Relaxed structures: Fm-3m GeTe(110) on Ama2 Sr2GeSe4(100)

3 cells of GeTe(110) on 2 of Sr2GeSe4(100), with [1-1-2] along [001]; the film is strained by +2.5% and +2.2% in the plane and −1.3% along its normal. The learned potential PET-MAD placed the film on the substrate, for up to three pairs of terminations. DFT then relaxed up to 6 Å on each side of the interface, with the rest of the substrate held and the rest of the film rigid, and the same atoms of each slab alone.

The interface (41 Ge, 32 Se, 16 Sr and 33 Te atoms), relaxed in r2SCAN+rVV10:
122
Lattice="4.2842 6.0814 0 -8.6325 6.0814 0 0 0 56" pbc="T T F"
Sr -8.513 6.021 6.808
Se 1.458 6.851 7.046
Se -5.486 6.53 7.124
Se -2.142 7.583 8.601
Se -2.486 4.255 8.826
Ge -4.462 7.771 8.861
Se -4.857 10.132 8.941
Ge -2.149 1.953 8.976
Se 0.225 1.731 9.053
Sr 0.637 4.69 9.11
Sr -5.51 4.27 9.335
Se 1.234 7.047 10.95
Se -5.17 6.9 10.95
Sr -2.142 6.195 11.421
Sr -4.351 12.145 11.5
Se -0.351 3.495 12.125
Se -2.526 9.577 12.125
Sr -2.434 2.212 14.074
Ge -6.107 4.638 14.074
Ge 0.352 4.638 14.074
Se -3.778 5.083 14.074
Se 2.68 5.083 14.074
Se -7.174 6.765 14.074
Se -0.715 6.765 14.074
Sr -4.608 8.293 14.074
Se -0.351 3.495 16.022
Se -2.526 9.577 16.022
Sr 0.001 0.002 16.647
Sr -2.173 6.083 16.647
Se -5.223 6.927 17.273
Se 1.236 6.927 17.273
Se 0.153 1.604 19.221
Ge -2.209 1.893 19.221
Se -2.574 4.235 19.221
Sr -5.73 4.534 19.221
Sr 0.728 4.534 19.221
Se -2.021 7.685 19.221
Ge -4.383 7.974 19.221
Se -4.748 10.316 19.221
Se -5.223 6.927 21.169
Se 1.236 6.927 21.169
Sr -8.537 6.126 21.831
Sr -2.073 6.146 21.849
Se -0.305 3.49 22.348
Se -2.48 9.542 22.266
Sr -4.844 8.357 23.988
Sr -2.437 2.136 24.19
Ge -6.124 4.571 24.255
Ge 0.468 4.567 24.313
Se -3.791 5.008 24.273
Se 2.734 5.131 24.356
Se -7.199 6.615 24.569
Se -0.669 6.629 24.599
Se -2.733 9.324 26.025
Se -0.132 3.031 26.071
Sr -2.598 6.141 26.849
Ge -0.355 4.411 28.226
Te 2.084 5.517 28.204
Ge -7.713 6.582 28.229
Te -3.727 3.435 28.317
Te -5.194 7.576 28.261
Ge -2.013 8.852 28.512
Te -0.093 2.418 30.078
Ge 1.474 7.461 30.131
Ge -5.715 9.702 30.142
Te -3.047 10.726 30.245
Ge -4.236 5.592 30.303
Te -1.557 6.54 30.425
Te -3.751 3.502 32.473
Ge -0.629 4.645 32.465
Te 1.99 5.507 32.468
Te -5.192 7.55 32.478
Ge -2.016 8.539 32.462
Ge -7.752 6.602 32.621
Te -0.129 2.483 34.502
Ge -4.445 5.524 34.502
Te -1.578 6.538 34.502
Ge 1.289 7.551 34.502
Ge -5.894 9.578 34.502
Te -3.027 10.592 34.502
Te -3.72 3.497 36.577
Ge -0.853 4.51 36.577
Te 2.014 5.524 36.577
Ge -8.036 6.538 36.577
Te -5.169 7.551 36.577
Ge -2.303 8.565 36.577
Te -0.129 2.483 38.651
Ge -4.445 5.524 38.651
Te -1.578 6.538 38.651
Ge 1.289 7.551 38.651
Ge -5.894 9.578 38.651
Te -3.027 10.592 38.651
Te -3.72 3.497 40.726
Ge -0.853 4.51 40.726
Te 2.014 5.524 40.726
Ge -8.036 6.538 40.726
Te -5.169 7.551 40.726
Ge -2.303 8.565 40.726
Te -0.129 2.483 42.8
Ge -4.445 5.524 42.8
Te -1.578 6.538 42.8
Ge 1.289 7.551 42.8
Ge -5.894 9.578 42.8
Te -3.027 10.592 42.8
Ge -1.092 4.433 44.734
Ge -8.275 6.46 44.734
Ge -2.541 8.487 44.734
Te -3.655 3.522 44.798
Te 2.078 5.549 44.798
Te -5.105 7.576 44.798
Te -0.218 2.445 47.122
Te -1.668 6.5 47.122
Te -3.117 10.554 47.122
Ge -4.372 5.54 47.309
Ge 1.361 7.567 47.309
Ge -5.822 9.594 47.309
Ge -0.702 4.557 48.917
Ge -7.885 6.584 48.917
Ge -2.152 8.611 48.917
Te -3.86 3.444 49.148
Te 1.874 5.471 49.148
Te -5.309 7.498 49.148

The strained slab of Fm-3m GeTe(110) alone (33 Ge and 33 Te atoms), relaxed in r2SCAN+rVV10:
66
Lattice="4.2842 6.0814 0 -8.6325 6.0814 0 0 0 34.56" pbc="T T F"
Te -3.581 3.519 6.864
Te 2.152 5.546 6.864
Te -5.03 7.573 6.864
Ge -1.046 4.419 7.07
Ge -8.229 6.446 7.07
Ge -2.496 8.473 7.07
Ge -4.501 5.491 8.698
Ge 1.233 7.518 8.698
Ge -5.95 9.545 8.698
Te -0.017 2.492 8.874
Te -1.466 6.546 8.874
Te -2.916 10.6 8.874
Te -3.608 3.506 11.094
Te 2.125 5.533 11.093
Te -5.058 7.561 11.093
Ge -1.064 4.427 11.179
Ge -8.247 6.454 11.179
Ge -2.513 8.481 11.179
Te -0.073 2.481 13.116
Ge -4.389 5.522 13.116
Te -1.523 6.535 13.116
Ge 1.344 7.549 13.116
Ge -5.839 9.576 13.116
Te -2.972 10.589 13.116
Te -3.665 3.494 15.191
Ge -0.798 4.508 15.191
Te 2.069 5.522 15.191
Ge -7.981 6.535 15.191
Te -5.114 7.549 15.191
Ge -2.247 8.562 15.191
Te -0.073 2.481 17.266
Ge -4.389 5.522 17.266
Te -1.523 6.535 17.266
Ge 1.344 7.549 17.266
Ge -5.839 9.576 17.266
Te -2.972 10.589 17.266
Te -3.665 3.494 19.34
Ge -0.798 4.508 19.34
Te 2.069 5.522 19.34
Ge -7.981 6.535 19.34
Te -5.114 7.549 19.34
Ge -2.247 8.562 19.34
Te -0.073 2.481 21.415
Ge -4.389 5.522 21.415
Te -1.523 6.535 21.415
Ge 1.344 7.549 21.415
Ge -5.839 9.576 21.415
Te -2.972 10.589 21.415
Ge -1.036 4.43 23.348
Ge -8.219 6.457 23.348
Ge -2.486 8.484 23.348
Te -3.6 3.519 23.412
Te 2.134 5.546 23.412
Te -5.049 7.573 23.412
Te -0.163 2.443 25.737
Te -1.612 6.497 25.737
Te -3.062 10.551 25.737
Ge -4.317 5.538 25.923
Ge 1.417 7.565 25.923
Ge -5.766 9.592 25.923
Ge -0.647 4.554 27.532
Ge -7.83 6.581 27.532
Ge -2.096 8.608 27.532
Te -3.804 3.442 27.763
Te 1.929 5.469 27.763
Te -5.254 7.496 27.763
